Relaxed crystal structures

CsScMo2O8 (P-3m1), relaxed in HSE06:
{"group": "P-3m1", "cell": {"a": 5.829, "c": 8.319}, "sites": [["Cs", "1a", 0, 0, 0], ["Sc", "1b", 0, 0, 0.5], ["Mo", "2d", "1/3", "2/3", 0.2849], ["O", "2d", "1/3", "2/3", 0.0795], ["O", "6i", 0.1671, 0.8329, 0.3512]]}

CsLuMo2O8 (P-3m1), relaxed in HSE06:
{"group": "P-3m1", "cell": {"a": 5.962, "c": 8.386}, "sites": [["Cs", "1a", 0, 0, 0], ["Lu", "1b", 0, 0, 0.5], ["Mo", "2d", "1/3", "2/3", 0.2756], ["O", "2d", "1/3", "2/3", 0.072], ["O", "6i", 0.1709, 0.8291, 0.3423]]}

BaMgMo2O8 (P-3m1), relaxed in HSE06:
{"group": "P-3m1", "cell": {"a": 5.718, "c": 7.163}, "sites": [["Ba", "1a", 0, 0, 0], ["Mg", "1b", 0, 0, 0.5], ["Mo", "2d", "1/3", "2/3", 0.2486], ["O", "2d", "1/3", "2/3", 0.0064], ["O", "6i", 0.1635, 0.8365, 0.32]]}

BaCaMo2O8 (P-3m1), relaxed in HSE06:
{"group": "P-3m1", "cell": {"a": 5.905, "c": 7.543}, "sites": [["Ba", "1a", 0, 0, 0], ["Ca", "1b", 0, 0, 0.5], ["Mo", "2d", "1/3", "2/3", 0.2221], ["O", "2d", "1/3", "2/3", -0.007], ["O", "6i", 0.169, 0.831, 0.2922]]}

BaSrMo2O8 (P-3m1), relaxed in HSE06:
{"group": "P-3m1", "cell": {"a": 5.989, "c": 7.8}, "sites": [["Ba", "1a", 0, 0, 0], ["Sr", "1b", 0, 0, 0.5], ["Mo", "2d", "1/3", "2/3", 0.2075], ["O", "2d", "1/3", "2/3", -0.0138], ["O", "6i", 0.1715, 0.8285, 0.2768]]}

RaSrMo2O8 (P-3m1), relaxed in HSE06:
{"group": "P-3m1", "cell": {"a": 6.011, "c": 7.986}, "sites": [["Ra", "1a", 0, 0, 0], ["Sr", "1b", 0, 0, 0.5], ["Mo", "2d", "1/3", "2/3", 0.2162], ["O", "2d", "1/3", "2/3", -0.0006], ["O", "6i", 0.1722, 0.8278, 0.2839]]}

CsYMo2O8 (P-3m1), relaxed in HSE06:
{"group": "P-3m1", "cell": {"a": 6.005, "c": 8.417}, "sites": [["Cs", "1a", 0, 0, 0], ["Y", "1b", 0, 0, 0.5], ["Mo", "2d", "1/3", "2/3", 0.2723], ["O", "2d", "1/3", "2/3", 0.0693], ["O", "6i", 0.1721, 0.8279, 0.3391]]}

RaCaMo2O8 (P-3m1), relaxed in HSE06:
{"group": "P-3m1", "cell": {"a": 5.924, "c": 7.735}, "sites": [["Ra", "1a", 0, 0, 0], ["Ca", "1b", 0, 0, 0.5], ["Mo", "2d", "1/3", "2/3", 0.2307], ["O", "2d", "1/3", "2/3", 0.0066], ["O", "6i", 0.1697, 0.8303, 0.2991]]}

KAcMo2O8 (P-3m1), relaxed in HSE06:
{"group": "P-3m1", "cell": {"a": 6.081, "c": 7.809}, "sites": [["Ac", "1a", 0, 0, 0], ["K", "1b", 0, 0, 0.5], ["Mo", "2d", "1/3", "2/3", 0.1675], ["O", "2d", "1/3", "2/3", -0.0524], ["O", "6i", 0.1719, 0.8281, 0.2305]]}

CsAcMo2O8 (P-3m1), relaxed in HSE06:
{"group": "P-3m1", "cell": {"a": 6.201, "c": 8.411}, "sites": [["Ac", "1a", 0, 0, 0], ["Cs", "1b", 0, 0, 0.5], ["Mo", "2d", "1/3", "2/3", 0.1442], ["O", "2d", "1/3", "2/3", -0.0593], ["O", "6i", 0.1751, 0.8249, 0.2043]]}

CsAcMo2O8 (P-3m1), relaxed in HSE06:
{"group": "P-3m1", "cell": {"a": 6.241, "c": 8.64}, "sites": [["Cs", "1a", 0, 0, 0], ["Ac", "1b", 0, 0, 0.5], ["Mo", "2d", "1/3", "2/3", 0.2519], ["O", "2d", "1/3", "2/3", 0.0542], ["O", "6i", 0.1785, 0.8215, 0.3191]]}

KAlMo2O8 (P-3m1), relaxed in HSE06:
{"group": "P-3m1", "cell": {"a": 5.551, "c": 7.249}, "sites": [["K", "1a", 0, 0, 0], ["Al", "1b", 0, 0, 0.5], ["Mo", "2d", "1/3", "2/3", 0.2708], ["O", "2d", "1/3", "2/3", 0.0355], ["O", "6i", 0.1587, 0.8413, 0.3462]]}
